Relaxed structures: TiAl3

In TiAl3, one Al atom in 24 was replaced by Pt or Au. All runs used one cell of 32 atoms, in which the atoms and the lattice relaxed.

Pt substituting for Al in TiAl3 (Pm-3m), 1 in 24, relaxed in r2SCAN:
{"group": "P4/mmm", "cell": {"a": 7.929, "c": 7.839}, "sites": [["Al", "1b", 0, 0, 0.5], ["Al", "1c", 0.5, 0.5, 0], ["Al", "1d", 0.5, 0.5, 0.5], ["Al", "2e", 0, 0.5, 0.5], ["Al", "2f", 0, 0.5, 0], ["Al", "8s", 0, 0.2439, 0.2407], ["Al", "8t", 0.2483, 0.5, 0.2514], ["Pt", "1a", 0, 0, 0], ["Ti", "4j", 0.2591, 0.2591, 0], ["Ti", "4k", 0.2472, 0.2472, 0.5]]}

Pt substituting for Al in TiAl3 (Pm-3m), 1 in 24, relaxed in PBEsol:
{"group": "P4/mmm", "cell": {"a": 7.914, "c": 7.817}, "sites": [["Al", "1b", 0, 0, 0.5], ["Al", "1c", 0.5, 0.5, 0], ["Al", "1d", 0.5, 0.5, 0.5], ["Al", "2e", 0, 0.5, 0.5], ["Al", "2f", 0, 0.5, 0], ["Al", "8s", 0, 0.2438, 0.2402], ["Al", "8t", 0.2484, 0.5, 0.2517], ["Pt", "1a", 0, 0, 0], ["Ti", "4j", 0.2595, 0.2595, 0], ["Ti", "4k", 0.2471, 0.2471, 0.5]]}

Pt substituting for Al in TiAl3 (Pm-3m), 1 in 24, relaxed in HSE06:
{"group": "P4/mmm", "cell": {"a": 7.928, "c": 7.836}, "sites": [["Al", "1b", 0, 0, 0.5], ["Al", "1c", 0.5, 0.5, 0], ["Al", "1d", 0.5, 0.5, 0.5], ["Al", "2e", 0, 0.5, 0.5], ["Al", "2f", 0, 0.5, 0], ["Al", "8s", 0, 0.243, 0.24], ["Al", "8t", 0.2487, 0.5, 0.2512], ["Pt", "1a", 0, 0, 0], ["Ti", "4j", 0.2595, 0.2595, 0], ["Ti", "4k", 0.2469, 0.2469, 0.5]]}

Au substituting for Al in TiAl3 (Pm-3m), 1 in 24, relaxed in r2SCAN:
{"group": "P4/mmm", "cell": {"a": 7.939, "c": 7.868}, "sites": [["Al", "1b", 0, 0, 0.5], ["Al", "1c", 0.5, 0.5, 0], ["Al", "1d", 0.5, 0.5, 0.5], ["Al", "2e", 0, 0.5, 0.5], ["Al", "2f", 0, 0.5, 0], ["Al", "8s", 0, 0.2484, 0.2456], ["Al", "8t", 0.2487, 0.5, 0.2513], ["Au", "1a", 0, 0, 0], ["Ti", "4j", 0.258, 0.258, 0], ["Ti", "4k", 0.2482, 0.2482, 0.5]]}

Au substituting for Al in TiAl3 (Pm-3m), 1 in 24, relaxed in PBEsol:
{"group": "P4/mmm", "cell": {"a": 7.923, "c": 7.848}, "sites": [["Al", "1b", 0, 0, 0.5], ["Al", "1c", 0.5, 0.5, 0], ["Al", "1d", 0.5, 0.5, 0.5], ["Al", "2e", 0, 0.5, 0.5], ["Al", "2f", 0, 0.5, 0], ["Al", "8s", 0, 0.248, 0.2451], ["Al", "8t", 0.2488, 0.5, 0.2516], ["Au", "1a", 0, 0, 0], ["Ti", "4j", 0.2584, 0.2584, 0], ["Ti", "4k", 0.2481, 0.2481, 0.5]]}

Au substituting for Al in TiAl3 (Pm-3m), 1 in 24, relaxed in r2SCAN+D3(BJ)-ATM:
{"group": "P4/mmm", "cell": {"a": 7.906, "c": 7.834}, "sites": [["Al", "1b", 0, 0, 0.5], ["Al", "1c", 0.5, 0.5, 0], ["Al", "1d", 0.5, 0.5, 0.5], ["Al", "2e", 0, 0.5, 0.5], ["Al", "2f", 0, 0.5, 0], ["Al", "8s", 0, 0.2484, 0.2456], ["Al", "8t", 0.2488, 0.5, 0.2514], ["Au", "1a", 0, 0, 0], ["Ti", "4j", 0.2581, 0.2581, 0], ["Ti", "4k", 0.2482, 0.2482, 0.5]]}

Au substituting for Al in TiAl3 (Pm-3m), 1 in 24, relaxed in HSE06:
{"group": "P4/mmm", "cell": {"a": 7.938, "c": 7.868}, "sites": [["Al", "1b", 0, 0, 0.5], ["Al", "1c", 0.5, 0.5, 0], ["Al", "1d", 0.5, 0.5, 0.5], ["Al", "2e", 0, 0.5, 0.5], ["Al", "2f", 0, 0.5, 0], ["Al", "8s", 0, 0.2478, 0.2453], ["Al", "8t", 0.249, 0.5, 0.2511], ["Au", "1a", 0, 0, 0], ["Ti", "4j", 0.2582, 0.2582, 0], ["Ti", "4k", 0.2479, 0.2479, 0.5]]}
